Relaxed point defects in Y3InO6 (R-3)

Each is one defect in a periodic cell, named by the atoms that it adds and removes. Nearby atoms may have rearranged, and its site needn't be the most stable one. Unless it was free, the lattice is the bulk crystal's, which may come from another functional.

One interstitial Cu atom (CuIn6O36Y18, atomic moments summing to 0.7 μB), loosely relaxed in r2SCAN:
61
Lattice="4.7601 -8.2447 0 -4.7601 -8.2447 0 0 0 -11.0646" pbc="T T T"
In 0.007 -0.025 -11.047
O -1.147 -12.609 -10.276
O 1.868 -11.29 -10.339
O -0.729 -9.284 -10.337
O 3.11 -8.05 -9.683
Y 0.897 -7.713 -9.675
O -3.732 -6.976 -9.662
Y -2.358 -5.215 -9.674
Y 1.47 -3.678 -9.651
O 0.622 -1.574 -9.65
In -0.015 -11.058 -9.249
Y 3.225 -10.192 -8.909
Y -2.332 -8.623 -8.883
O -1.004 -6.835 -8.83
O -0.632 -3.999 -8.829
Y -0.874 -14.358 -8.7
O 1.674 -5.764 -8.746
O 0.764 -12.799 -8.154
O -1.892 -10.808 -8.165
O 1.111 -9.495 -8.205
In -0.008 -5.513 -7.426
Cu 0.294 -0.745 -6.932
O 3.509 -9.926 -6.714
O -2.73 -8.442 -6.686
O -0.761 -14.761 -6.49
O 0.6 -7.063 -6.075
O -1.63 -5.262 -6.059
Y 0.887 -13.189 -5.978
Y -2.287 -10.704 -5.977
Y 1.416 -9.171 -6.025
O 1.031 -4.206 -6.041
O -1.021 -12.329 -5.057
O 1.659 -11.235 -5.056
O -0.621 -9.465 -5.056
Y -1.414 -7.346 -5.095
Y 2.291 -5.838 -5.106
Y -0.871 -3.348 -5.097
In -0.066 -16.341 -4.629
O 2.533 -8.057 -4.423
O -3.416 -6.48 -4.397
O 0.857 -1.927 -4.444
In 0.015 -11.02 -3.672
O -1.096 -7.077 -2.908
O 1.928 -5.717 -2.904
O -0.758 -3.773 -2.921
O 0.631 -12.561 -2.271
O -1.638 -10.794 -2.292
O 1.035 -9.721 -2.265
Y 2.4 -7.93 -2.222
Y -3.257 -6.394 -2.207
Y 0.897 -2.236 -2.248
In 0.024 -5.518 -1.84
Y -1.442 -12.884 -1.387
Y 2.355 -11.363 -1.425
Y -0.863 -8.834 -1.42
O -0.61 -14.966 -1.348
O 3.736 -9.602 -1.33
O -3.08 -8.513 -1.325
O 0.778 -7.275 -0.759
O -1.879 -5.31 -0.762
O 1.153 -3.975 -0.751

One interstitial Cu atom (CuIn6O36Y18, charge +2, atomic moments summing to 0.9 μB), loosely relaxed in r2SCAN:
61
Lattice="4.7601 -8.2447 0 -4.7601 -8.2447 0 0 0 -11.0646" pbc="T T T"
In 4.758 -8.246 -11.031
O -1.182 -12.549 -10.325
O 1.799 -11.26 -10.342
O -0.818 -9.266 -10.255
Y 1.447 -3.745 -9.824
O 3.06 -8.023 -9.713
Y 0.833 -7.672 -9.699
Y -2.393 -5.181 -9.684
O -3.762 -6.967 -9.633
O 0.569 -1.587 -9.446
In -0.085 -11.024 -9.238
Y 3.077 -10.111 -8.942
Y -0.91 -14.31 -8.767
O -1.045 -6.785 -8.777
O 1.621 -5.726 -8.792
O -0.659 -3.93 -8.795
Y -2.394 -8.538 -8.744
O 0.706 -12.734 -8.158
O 1.058 -9.461 -8.141
O -2.135 -10.815 -8.045
Cu 0.64 -2.472 -7.574
In -0.026 -5.494 -7.41
O 3.78 -9.848 -6.753
O -0.744 -14.738 -6.606
O -2.769 -8.454 -6.55
O 0.966 -3.921 -6.22
Y 0.904 -13.174 -5.994
Y 1.487 -9.085 -5.994
O 0.68 -6.95 -6.001
O -1.614 -5.223 -5.984
Y -2.187 -10.573 -5.739
In -4.695 -8.213 -5.512
O 1.676 -11.175 -5.123
Y -1.413 -7.287 -5.053
Y 2.403 -5.852 -5.102
O -0.986 -12.31 -5.034
O -0.495 -9.363 -5.009
Y -0.907 -3.28 -5.032
O 2.897 -8.046 -4.493
O -3.579 -6.669 -4.456
O 0.779 -1.741 -4.438
In 0.099 -10.99 -3.661
O 1.918 -5.761 -2.962
O -1.154 -7.074 -2.892
O -0.748 -3.753 -2.922
O -1.64 -10.764 -2.383
O 0.661 -12.565 -2.324
O 1.066 -9.7 -2.27
Y 2.436 -7.936 -2.272
Y -3.292 -6.416 -2.262
Y 0.889 -2.191 -2.276
In 0.002 -5.535 -1.873
Y -1.429 -12.88 -1.479
O -0.618 -14.969 -1.377
Y 2.365 -11.365 -1.41
Y -0.875 -8.831 -1.398
O 3.757 -9.599 -1.294
O -3.1 -8.515 -1.293
O 1.165 -3.981 -0.86
O 0.764 -7.28 -0.781
O -1.891 -5.298 -0.757

One interstitial Cu atom (CuIn16O96Y48, charge +1), relaxed in r2SCAN:
161
Lattice="9.5201 5.4965 7.3764 -9.5201 5.4965 7.3764 0 -10.9929 7.3764" pbc="T T T"
Cu 0.352 -2.722 3.686
O -1.095 -1.543 4.358
O 1.938 -0.212 4.506
O -0.765 1.749 4.457
O 1.026 -4.123 5.01
Y -3.298 -0.878 5.062
O -4.132 1.202 5.05
O 3.105 2.993 5.071
Y 0.873 3.306 5.098
Y 2.513 -2.366 5.223
In 0.015 0.012 5.553
O -3.102 -2.96 5.985
Y 3.314 0.927 5.987
Y -2.424 2.413 5.969
O -1.037 4.179 5.993
Y -0.923 -3.317 6.068
O 4.182 -1.161 6.065
O 0.743 -1.768 6.635
O -1.908 0.188 6.588
O 1.141 1.555 6.618
In -4.764 -2.734 7.372
O 1.883 -5.706 8.141
O -5.914 1.211 8.126
O -2.875 2.516 8.135
O 6.607 2.515 8.091
O 3.977 4.53 8.136
O -1.151 -7.032 8.154
O -0.782 -3.741 8.187
O 3.596 1.213 8.153
O -5.568 4.493 8.169
O 3.105 -2.507 8.746
Y -8.037 1.838 8.691
O 7.828 5.765 8.696
O 1.009 -9.69 8.782
Y 2.4 -7.907 8.78
Y -3.309 -6.37 8.782
O -4.139 -4.278 8.754
Y 0.874 -2.194 8.814
O -3.751 -1.428 8.767
O 5.792 -1.426 8.789
Y -2.362 0.333 8.772
Y 7.156 0.335 8.764
Y 1.44 1.867 8.789
O -8.922 3.942 8.775
O 0.604 3.955 8.76
O -1.673 5.726 8.757
Y -3.901 6.048 8.792
Y 5.59 6.102 8.761
In -4.785 2.745 9.23
In 4.716 2.758 9.209
In -0.011 -5.501 9.254
Y 7.916 3.692 9.485
Y -1.483 3.631 9.649
Y 2.321 5.172 9.648
Y -0.9 -8.789 9.667
O -3.123 -8.46 9.688
O 4.117 -6.695 9.672
Y 3.289 -4.603 9.66
Y -2.44 -3.074 9.694
O -1.043 -1.309 9.685
Y -5.655 -0.547 9.666
Y 3.869 -0.541 9.661
O -7.894 -0.217 9.659
O 1.641 -0.229 9.688
O -0.646 1.541 9.675
O 8.884 1.582 9.673
Y -7.195 5.159 9.697
O -5.81 6.931 9.687
O 3.708 6.951 9.689
O 0.753 -7.265 10.303
O -1.927 -5.273 10.313
O 1.141 -3.951 10.305
O -4.022 0.994 10.299
O 5.524 1.011 10.287
O 2.833 2.977 10.291
O -3.645 4.277 10.303
O 5.876 4.318 10.265
O -6.752 2.948 10.359
In -4.771 -8.222 11.064
In 4.745 -8.233 11.055
In -0.014 0.005 11.067
O -5.913 -4.283 11.835
O 3.607 -4.277 11.826
O 6.676 -2.957 11.842
O -5.546 -0.974 11.836
O 3.999 -0.971 11.825
O -1.155 3.954 11.819
O 1.909 5.277 11.821
O -0.771 7.264 11.815
O -2.872 -2.964 11.852
O 5.78 -6.919 12.435
O 0.617 -1.538 12.448
O -1.659 0.239 12.447
O 1.021 1.321 12.44
O -4.139 6.703 12.423
O 3.102 8.484 12.448
Y 0.872 8.808 12.445
O -3.749 -6.933 12.466
Y -2.36 -5.16 12.483
Y 7.175 -5.155 12.478
Y -8.06 -3.626 12.459
Y 1.453 -3.628 12.478
O -8.896 -1.524 12.459
O 7.887 0.246 12.461
Y -3.88 0.549 12.472
Y 5.637 0.558 12.455
Y 2.414 3.086 12.458
Y -3.29 4.62 12.467
In -4.773 -2.741 12.923
In 4.755 -2.733 12.9
In -0.007 5.494 12.877
Y 3.868 -6.033 13.339
Y 2.34 -0.324 13.344
Y -0.884 2.201 13.345
O 4.155 4.297 13.34
Y 3.307 6.38 13.312
Y -2.427 7.907 13.303
Y -5.654 -6.043 13.363
O -7.878 -5.721 13.362
O 1.638 -5.723 13.368
O -0.639 -3.947 13.375
O 8.902 -3.941 13.367
Y -1.469 -1.854 13.354
Y 8.051 -1.861 13.369
Y -7.178 -0.329 13.357
O -5.771 1.429 13.419
O 3.743 1.447 13.36
O -3.113 2.523 13.365
O -1.031 9.675 13.397
O 1.143 7.038 13.936
O -4.023 -4.511 14.002
O 5.508 -4.493 13.974
O -6.686 -2.509 13.985
O 2.85 -2.514 13.98
O -3.628 -1.196 13.993
O 5.907 -1.187 13.981
O 0.762 3.743 13.968
O -1.905 5.724 13.979
In -9.505 -5.478 14.746
In -0.015 -5.495 14.751
In -4.716 2.746 14.789
O -1.154 -1.531 15.521
O 1.903 -0.201 15.514
O -0.77 1.773 15.516
O 1.011 -4.174 16.123
Y 2.405 -2.399 16.149
O 3.102 2.994 16.124
Y 0.879 3.298 16.127
Y -3.303 -0.881 16.163
O -4.128 1.212 16.168
In -0.004 0.011 16.592
Y -0.893 -3.296 17.022
Y 3.293 0.899 17.035
O -1.032 4.197 17.033
O -3.125 -2.977 17.054
O 4.125 -1.188 17.054
Y -2.407 2.411 17.057
O 0.755 -1.751 17.663
O -1.902 0.225 17.686
O 1.138 1.565 17.669
In -0.02 5.441 18.429

One interstitial Fe atom (FeIn6O36Y18, charge +2, atomic moments summing to 3.9 μB), loosely relaxed in r2SCAN:
61
Lattice="4.7601 -8.2447 0 -4.7601 -8.2447 0 0 0 -11.0646" pbc="T T T"
In -4.749 -8.246 -10.988
O -1.188 -12.429 -10.359
O 1.869 -11.273 -10.336
O -0.678 -9.216 -10.338
Y 0.94 -7.648 -9.675
Y -2.328 -5.21 -9.666
Y 1.402 -3.575 -9.65
O 3.182 -7.994 -9.495
O -3.741 -6.993 -9.483
O 0.562 -1.423 -9.362
In 0.002 -10.976 -9.266
Y -0.928 -14.07 -8.897
Y 3.129 -10.245 -8.799
Y -2.18 -8.606 -8.801
O -0.948 -6.804 -8.775
O 1.651 -5.643 -8.776
O -0.664 -3.976 -8.763
O 0.769 -12.717 -8.171
O -1.877 -10.792 -8.159
O 1.101 -9.442 -8.142
Fe -0.015 -16.458 -7.846
In 0.015 -5.491 -7.365
O -0.648 -14.931 -6.769
O 3.682 -9.705 -6.652
O -2.954 -8.487 -6.66
Y 0.917 -13.202 -6.011
Y -2.342 -10.691 -5.99
Y 1.459 -9.118 -5.973
O 0.637 -7.039 -5.985
O -1.642 -5.286 -6.001
O 1.026 -4.195 -5.977
In 0.023 -0.038 -5.193
O -1.001 -12.364 -5.143
O 1.668 -11.225 -5.118
O -0.64 -9.46 -5.115
Y -1.446 -7.363 -5.072
Y 2.328 -5.831 -5.057
Y -0.875 -3.326 -5.07
O 2.848 -8.004 -4.416
O -3.603 -6.69 -4.422
O 0.786 -1.815 -4.41
In 0.006 -11.009 -3.728
O -1.147 -7.046 -2.915
O 1.903 -5.71 -2.917
O -0.774 -3.736 -2.911
O -1.654 -10.754 -2.355
O 0.618 -12.55 -2.338
O 1.045 -9.681 -2.346
Y 2.423 -7.909 -2.224
Y -3.297 -6.386 -2.231
Y 0.88 -2.206 -2.235
In -0.006 -5.494 -1.831
Y -1.472 -12.828 -1.439
Y 2.33 -11.34 -1.43
Y -0.857 -8.807 -1.435
O -0.623 -14.929 -1.273
O 3.736 -9.56 -1.278
O -3.101 -8.494 -1.276
O 0.8 -7.246 -0.764
O -1.92 -5.305 -0.757
O 1.114 -3.921 -0.743

One interstitial Fe atom (FeIn6O36Y18, charge +4, atomic moments summing to 3.8 μB), loosely relaxed in r2SCAN:
61
Lattice="4.7601 -8.2447 0 -4.7601 -8.2447 0 0 0 -11.0646" pbc="T T T"
In -4.759 -8.244 -10.988
O -1.217 -12.424 -10.364
O 1.84 -11.314 -10.356
O -0.641 -9.241 -10.358
Y 0.935 -7.631 -9.7
Y -2.333 -5.219 -9.63
Y 1.386 -3.583 -9.642
O 3.178 -7.967 -9.532
In 0 -11.005 -9.279
O -3.804 -7.121 -9.195
O 0.542 -1.365 -9.228
Y -0.98 -14.04 -8.921
Y 3.078 -10.236 -8.92
Y -2.068 -8.666 -8.811
O -0.951 -6.809 -8.775
O 1.629 -5.627 -8.764
O -0.702 -3.955 -8.759
O 0.748 -12.74 -8.192
O -1.875 -10.814 -8.154
O 1.107 -9.445 -8.166
Fe -4.661 -8.232 -7.85
In 0.002 -5.482 -7.357
O -0.51 -15.04 -6.88
O 3.816 -9.394 -6.892
O -3.025 -8.501 -6.712
Y 0.949 -13.169 -6.034
Y -2.348 -10.718 -5.988
Y 1.417 -9.072 -6.003
O 0.629 -7.016 -5.971
O -1.637 -5.294 -5.986
O 1.005 -4.19 -5.955
O -0.987 -12.391 -5.184
O 1.717 -11.172 -5.196
O -0.651 -9.457 -5.161
In -4.728 -8.25 -5.113
Y -1.434 -7.347 -5.038
Y 2.275 -5.799 -4.984
Y -0.872 -3.403 -4.974
O 2.843 -7.987 -4.454
O -3.591 -6.667 -4.442
O 0.725 -1.825 -4.432
In 0.019 -11.005 -3.761
O -1.154 -7.05 -2.901
O 1.896 -5.712 -2.878
O -0.772 -3.771 -2.872
O 0.622 -12.554 -2.383
O -1.668 -10.752 -2.405
O 1.059 -9.684 -2.383
Y 2.43 -7.92 -2.218
Y -3.294 -6.382 -2.227
Y 0.877 -2.209 -2.217
In -0.013 -5.511 -1.777
Y -0.848 -8.826 -1.455
Y -1.465 -12.811 -1.449
Y 2.309 -11.358 -1.436
O -0.602 -14.916 -1.228
O 3.727 -9.581 -1.225
O -3.097 -8.503 -1.201
O 0.806 -7.267 -0.775
O -1.946 -5.337 -0.719
O 1.106 -3.906 -0.725

One interstitial Fe atom (FeIn6O36Y18, atomic moments summing to 3.9 μB), loosely relaxed in r2SCAN:
61
Lattice="4.7601 -8.2447 0 -4.7601 -8.2447 0 0 0 -11.0646" pbc="T T T"
O -1.158 -12.494 -10.357
O 1.883 -11.245 -10.355
O -0.719 -9.239 -10.354
O 3.112 -8.012 -9.706
Y 0.896 -7.689 -9.71
O -3.731 -6.934 -9.692
Y -2.344 -5.174 -9.706
Y 1.454 -3.626 -9.705
O 0.625 -1.543 -9.695
In 0.002 -10.993 -9.278
Y -0.891 -14.239 -8.918
Y 3.26 -10.143 -8.92
Y -2.36 -8.596 -8.918
O -1.014 -6.817 -8.848
O 1.659 -5.717 -8.835
O -0.633 -3.953 -8.843
O 0.75 -12.755 -8.218
O -1.899 -10.757 -8.215
O 1.156 -9.463 -8.216
In 0.003 -5.495 -7.474
O -0.755 -14.777 -6.715
O 3.652 -9.76 -6.717
O -2.891 -8.444 -6.717
Fe -4.756 -8.249 -6.728
O 0.581 -7.039 -6.119
O -1.629 -5.226 -6.129
O 1.046 -4.223 -6.108
Y 0.909 -13.142 -6.034
Y -2.313 -10.706 -6.031
Y 1.408 -9.131 -6.03
O -1.011 -12.335 -5.131
O 1.67 -11.2 -5.121
O -0.655 -9.446 -5.124
Y -1.451 -7.308 -5.137
Y 2.299 -5.85 -5.139
Y -0.843 -3.333 -5.137
O 2.495 -8.007 -4.478
O -3.415 -6.398 -4.48
O 0.92 -2.073 -4.487
In -4.759 -8.242 -4.109
In 0.002 -10.993 -3.727
O -1.12 -7.056 -2.957
O 1.912 -5.687 -2.96
O -0.789 -3.748 -2.961
O 0.614 -12.532 -2.325
O -1.641 -10.753 -2.334
O 1.03 -9.693 -2.321
Y 2.393 -7.905 -2.255
Y -3.281 -6.364 -2.259
Y 0.89 -2.219 -2.263
In 0.002 -5.496 -1.889
Y -1.461 -12.844 -1.453
Y 2.337 -11.335 -1.451
Y -0.867 -8.802 -1.449
O -0.642 -14.894 -1.286
O 3.706 -9.6 -1.296
O -3.052 -8.487 -1.282
O 0.766 -7.242 -0.796
O -1.895 -5.282 -0.796
O 1.134 -3.959 -0.795
In -4.757 -8.245 -0.019

One interstitial Fe atom (FeIn6O36Y18, charge -2, atomic moments summing to 2.1 μB), loosely relaxed in r2SCAN:
61
Lattice="4.7601 -8.2447 0 -4.7601 -8.2447 0 0 0 -11.0646" pbc="T T T"
O -1.149 -12.496 -10.358
O 1.901 -11.225 -10.339
O -0.738 -9.234 -10.342
O 3.097 -8.012 -9.754
O 0.653 -1.568 -9.797
Y 0.885 -7.709 -9.704
O -3.741 -6.909 -9.733
Y -2.352 -5.152 -9.702
Y 1.472 -3.622 -9.719
In 0.008 -10.981 -9.281
Y -0.893 -14.266 -8.879
O -1.033 -6.809 -8.874
O 1.648 -5.729 -8.876
O -0.611 -3.947 -8.87
Y 3.332 -10.092 -8.819
Y -2.435 -8.583 -8.828
O 0.754 -12.742 -8.222
O -1.9 -10.777 -8.219
O 1.154 -9.457 -8.214
In 0.004 -5.498 -7.501
Fe -0.012 -16.457 -6.803
O -0.83 -14.638 -6.71
O 3.568 -9.905 -6.653
O -2.724 -8.445 -6.661
O 0.583 -7.048 -6.161
O -1.629 -5.222 -6.169
O 1.057 -4.231 -6.15
Y 0.88 -13.163 -6.028
Y -2.319 -10.661 -6.022
Y 1.448 -9.158 -6.019
Y -1.447 -7.311 -5.163
Y 2.305 -5.855 -5.168
Y -0.843 -3.339 -5.157
O -1.025 -12.314 -5.094
O 1.653 -11.234 -5.073
O -0.622 -9.451 -5.081
O 2.404 -7.997 -4.44
O -3.359 -6.322 -4.443
O 0.968 -2.189 -4.43
In 0.013 -0.02 -4.336
In -0.001 -10.995 -3.7
O 1.915 -5.675 -2.957
O -1.112 -7.069 -2.948
O -0.809 -3.75 -2.942
O 0.599 -12.53 -2.282
O -1.632 -10.741 -2.288
O 1.032 -9.704 -2.278
Y 2.415 -7.911 -2.275
Y -3.296 -6.38 -2.277
Y 0.884 -2.198 -2.263
In -0.002 -5.501 -1.898
Y -1.477 -12.844 -1.446
Y 2.34 -11.345 -1.429
Y -0.867 -8.791 -1.432
O -0.652 -14.893 -1.297
O 3.704 -9.6 -1.306
O -3.05 -8.469 -1.289
O 0.769 -7.24 -0.79
O -1.893 -5.29 -0.787
O 1.128 -3.973 -0.798
In 0.001 -16.485 -0.03

One interstitial Fe atom (FeIn6O36Y18, charge -1, atomic moments summing to 3 μB), loosely relaxed in r2SCAN:
61
Lattice="4.7601 -8.2447 0 -4.7601 -8.2447 0 0 0 -11.0646" pbc="T T T"
O -1.156 -12.489 -10.362
O 1.888 -11.237 -10.349
O -0.728 -9.228 -10.344
O 3.102 -8.009 -9.728
Y 0.894 -7.691 -9.704
O -3.729 -6.92 -9.707
Y -2.348 -5.163 -9.708
Y 1.459 -3.612 -9.711
O 0.625 -1.533 -9.677
In 0.003 -10.985 -9.283
Y -0.891 -14.242 -8.915
Y 3.271 -10.127 -8.872
Y -2.381 -8.586 -8.854
O -1.021 -6.809 -8.865
O 1.655 -5.711 -8.866
O -0.624 -3.952 -8.871
O 0.754 -12.743 -8.223
O -1.891 -10.779 -8.219
O 1.149 -9.456 -8.214
In 0.007 -5.495 -7.493
Fe 4.713 -8.195 -6.763
O -0.799 -14.692 -6.724
O 3.636 -9.874 -6.701
O -2.806 -8.488 -6.687
O 0.58 -7.051 -6.151
O -1.629 -5.231 -6.161
O 1.059 -4.235 -6.129
Y 0.895 -13.153 -6.029
Y -2.315 -10.681 -6.028
Y 1.445 -9.151 -6.023
Y -1.459 -7.324 -5.164
Y 2.299 -5.86 -5.151
Y -0.838 -3.338 -5.161
O -1.018 -12.332 -5.106
O 1.667 -11.222 -5.096
O -0.625 -9.455 -5.106
O -3.382 -6.356 -4.457
O 0.938 -2.116 -4.463
O 2.433 -8.005 -4.443
In -0.001 -16.484 -4.257
In 0.006 -10.996 -3.714
O -1.116 -7.07 -2.957
O 1.915 -5.678 -2.956
O -0.795 -3.744 -2.954
O 0.603 -12.533 -2.299
O -1.636 -10.742 -2.315
O 1.037 -9.704 -2.289
Y 2.403 -7.907 -2.257
Y -3.285 -6.371 -2.268
Y 0.889 -2.207 -2.271
In -0.001 -5.497 -1.9
Y -1.475 -12.838 -1.451
Y 2.343 -11.348 -1.441
Y -0.865 -8.796 -1.442
O -0.647 -14.894 -1.283
O 3.712 -9.604 -1.288
O -3.053 -8.482 -1.277
O 0.767 -7.238 -0.791
O -1.891 -5.291 -0.793
O 1.125 -3.955 -0.794
In -4.753 -8.247 -0.009

One interstitial Fe atom (FeIn6O36Y18, charge +1, atomic moments summing to 4.6 μB), loosely relaxed in r2SCAN:
61
Lattice="4.7601 -8.2447 0 -4.7601 -8.2447 0 0 0 -11.0646" pbc="T T T"
O -1.149 -12.504 -10.344
O 1.891 -11.236 -10.342
O -0.723 -9.237 -10.344
O 3.11 -8.007 -9.715
Y 0.895 -7.682 -9.672
O -3.721 -6.934 -9.698
Y -2.334 -5.17 -9.676
Y 1.456 -3.633 -9.677
O 0.622 -1.553 -9.706
In 0.005 -10.993 -9.26
Y -0.888 -14.236 -8.907
Y 3.256 -10.144 -8.905
Y -2.355 -8.606 -8.908
O -1.015 -6.819 -8.803
O 1.662 -5.715 -8.786
O -0.63 -3.953 -8.795
O 0.759 -12.754 -8.193
O -1.897 -10.769 -8.193
O 1.152 -9.461 -8.191
In 0.004 -5.497 -7.426
Fe -4.755 -8.243 -6.774
O -0.757 -14.762 -6.708
O 3.652 -9.765 -6.709
O -2.88 -8.446 -6.71
O -1.639 -5.255 -6.057
Y 0.898 -13.16 -6.026
Y -2.321 -10.677 -6.028
Y 1.44 -9.134 -6.029
O 0.613 -7.039 -6.047
O 1.036 -4.198 -6.041
O -1.015 -12.322 -5.13
O 1.668 -11.207 -5.114
O -0.637 -9.445 -5.123
Y -1.441 -7.334 -5.112
Y 2.319 -5.831 -5.112
Y -0.866 -3.328 -5.114
O 2.651 -8.022 -4.439
O -3.504 -6.525 -4.439
O 0.866 -1.942 -4.44
In -4.756 -8.242 -4.177
In 0.006 -10.992 -3.725
O -1.121 -7.047 -2.943
O 1.912 -5.695 -2.942
O -0.773 -3.744 -2.943
O 0.628 -12.53 -2.324
O -1.64 -10.765 -2.334
O 1.026 -9.684 -2.316
Y 2.357 -7.885 -2.206
Y -3.24 -6.336 -2.206
Y 0.905 -2.261 -2.202
In 0.005 -5.496 -1.867
Y -1.451 -12.842 -1.438
Y 2.338 -11.33 -1.437
Y -0.873 -8.81 -1.439
O -0.618 -14.917 -1.337
O 3.717 -9.571 -1.345
O -3.079 -8.487 -1.328
O 0.751 -7.243 -0.766
O -1.879 -5.27 -0.768
O 1.143 -3.98 -0.767
In -4.754 -8.245 -0.008

One interstitial Fe atom (FeIn6O36Y18, charge +3, atomic moments summing to 4.8 μB), loosely relaxed in r2SCAN:
61
Lattice="4.7601 -8.2447 0 -4.7601 -8.2447 0 0 0 -11.0646" pbc="T T T"
In -4.755 -8.241 -10.976
O -1.195 -12.437 -10.354
O 1.849 -11.312 -10.361
O -0.647 -9.234 -10.355
Y 0.95 -7.651 -9.662
Y -2.337 -5.241 -9.662
Y 1.398 -3.598 -9.659
O 3.231 -7.994 -9.384
O -3.77 -7.034 -9.394
O 0.551 -1.448 -9.376
In 0.001 -10.993 -9.273
Y -0.938 -14.041 -8.868
Y 3.108 -10.292 -8.886
Y -2.16 -8.646 -8.877
O -0.949 -6.834 -8.769
O 1.644 -5.651 -8.76
O -0.681 -3.998 -8.765
O 0.777 -12.72 -8.165
O -1.88 -10.792 -8.165
O 1.117 -9.464 -8.163
Fe 0.001 -0.02 -7.785
In 0.004 -5.494 -7.361
O -0.622 -14.941 -6.76
O 3.733 -9.568 -6.768
O -3.097 -8.479 -6.761
Y 0.93 -13.178 -6.006
Y -2.353 -10.699 -6.004
Y 1.438 -9.098 -6.003
O 0.636 -7.026 -5.977
O -1.636 -5.278 -5.982
O 1.014 -4.185 -5.972
O -1.001 -12.349 -5.164
O -0.666 -9.442 -5.159
O 1.688 -11.187 -5.149
In -4.752 -8.238 -5.106
Y -1.422 -7.336 -5.037
Y 2.317 -5.812 -5.043
Y -0.871 -3.337 -5.036
O 2.825 -8.005 -4.423
O -3.573 -6.68 -4.419
O 0.767 -1.796 -4.423
In 0.005 -10.993 -3.747
O -1.129 -7.042 -2.906
O 1.913 -5.709 -2.908
O -0.763 -3.741 -2.907
O 0.62 -12.554 -2.369
O -1.656 -10.746 -2.374
O 1.048 -9.679 -2.367
Y 2.419 -7.908 -2.216
Y -3.287 -6.381 -2.215
Y 0.885 -2.2 -2.22
In 0.008 -5.496 -1.811
Y -1.461 -12.822 -1.442
Y 2.321 -11.348 -1.449
Y -0.842 -8.81 -1.44
O -0.614 -14.93 -1.254
O 3.725 -9.562 -1.249
O -3.091 -8.49 -1.243
O -1.916 -5.318 -0.751
O 0.818 -7.249 -0.747
O 1.121 -3.917 -0.747

One interstitial Co atom (CoIn6O36Y18, charge +3), loosely relaxed in r2SCAN:
61
Lattice="4.7601 -8.2447 0 -4.7601 -8.2447 0 0 0 -11.0646" pbc="T T T"
In -4.758 -8.243 -10.996
O -1.198 -12.443 -10.361
O 1.859 -11.306 -10.361
O -0.655 -9.231 -10.36
Y 0.944 -7.654 -9.668
Y -2.341 -5.235 -9.662
Y 1.399 -3.6 -9.665
In 0.003 -10.994 -9.295
O 3.279 -7.999 -9.33
O -3.806 -7.081 -9.324
O 0.531 -1.405 -9.328
Y -0.945 -14.039 -8.827
Y 3.113 -10.287 -8.831
Y -2.162 -8.651 -8.831
O -0.948 -6.832 -8.788
O 1.635 -5.65 -8.784
O -0.682 -4.004 -8.783
O 0.79 -12.713 -8.18
O -1.883 -10.814 -8.181
O 1.098 -9.451 -8.18
Co -4.759 -8.244 -8.007
In 0.003 -5.496 -7.37
O -0.57 -14.983 -6.834
O 3.74 -9.489 -6.837
O -3.173 -8.506 -6.837
Y 0.934 -13.201 -6.023
Y -2.377 -10.698 -6.022
Y 1.447 -9.079 -6.021
O 0.633 -7.02 -5.986
O -1.636 -5.281 -5.994
O 1.007 -4.19 -5.982
In 0 0.001 -5.274
O -1 -12.364 -5.196
O 1.693 -11.176 -5.183
O -0.686 -9.439 -5.192
Y -1.426 -7.331 -5.035
Y 2.309 -5.814 -5.035
Y -0.871 -3.343 -5.031
O 0.745 -1.79 -4.451
O 2.837 -7.991 -4.448
O -3.576 -6.708 -4.447
In 0.002 -10.992 -3.778
O -1.129 -7.044 -2.909
O 1.908 -5.704 -2.908
O -0.773 -3.745 -2.908
O 0.616 -12.553 -2.391
O -1.659 -10.743 -2.396
O 1.046 -9.681 -2.388
Y 2.427 -7.912 -2.252
Y -3.301 -6.388 -2.254
Y 0.88 -2.189 -2.258
In 0.002 -5.497 -1.809
Y -1.463 -12.815 -1.447
Y 2.313 -11.35 -1.448
Y -0.841 -8.815 -1.444
O -0.614 -14.927 -1.252
O 3.72 -9.559 -1.254
O -3.094 -8.492 -1.246
O 0.829 -7.255 -0.755
O -1.935 -5.33 -0.754
O 1.113 -3.901 -0.754

One interstitial Co atom (CoIn6O36Y18, charge +1, atomic moments summing to 2 μB), loosely relaxed in r2SCAN:
61
Lattice="4.7601 -8.2447 0 -4.7601 -8.2447 0 0 0 -11.0646" pbc="T T T"
In -4.752 -8.243 -11.005
O -1.171 -12.479 -10.332
O 1.878 -11.269 -10.331
O -0.692 -9.238 -10.334
Y 0.926 -7.673 -9.664
Y -2.344 -5.21 -9.657
Y 1.428 -3.609 -9.659
O 3.173 -8.006 -9.529
O -3.758 -6.994 -9.5
O 0.593 -1.491 -9.509
In 0.005 -10.996 -9.254
Y -0.924 -14.137 -8.785
Y 3.188 -10.223 -8.792
Y -2.244 -8.62 -8.791
O -0.97 -6.816 -8.777
O 1.639 -5.68 -8.767
O -0.654 -3.989 -8.77
O 0.785 -12.723 -8.146
O -1.882 -10.804 -8.144
O 1.112 -9.454 -8.145
Co -4.743 -8.249 -7.916
In 0.005 -5.496 -7.367
O -0.734 -14.779 -6.637
O 3.654 -9.73 -6.645
O -2.903 -8.464 -6.641
Y 0.898 -13.189 -5.981
Y -2.344 -10.668 -5.976
Y 1.459 -9.118 -5.978
O 0.633 -7.035 -5.989
O -1.645 -5.269 -5.996
O 1.023 -4.18 -5.986
In -4.756 -8.242 -5.306
O -1.013 -12.319 -5.098
O 1.668 -11.21 -5.09
O -0.634 -9.446 -5.093
Y -1.45 -7.356 -5.078
Y 2.341 -5.823 -5.076
Y -0.875 -3.308 -5.072
O 2.837 -8.016 -4.424
O -3.597 -6.689 -4.424
O 0.77 -1.776 -4.425
In 0.006 -10.992 -3.706
O -1.138 -7.042 -2.915
O 1.917 -5.713 -2.912
O -0.764 -3.736 -2.912
O 0.625 -12.545 -2.325
O -1.651 -10.752 -2.331
O 1.041 -9.681 -2.32
Y 0.883 -2.194 -2.252
Y 2.424 -7.908 -2.245
Y -3.293 -6.386 -2.247
In 0.005 -5.497 -1.836
Y -1.461 -12.839 -1.42
Y 2.337 -11.34 -1.419
Y -0.859 -8.8 -1.419
O -0.616 -14.94 -1.312
O 3.737 -9.559 -1.314
O -3.099 -8.481 -1.305
O 0.798 -7.25 -0.757
O -1.911 -5.305 -0.755
O 1.128 -3.931 -0.755
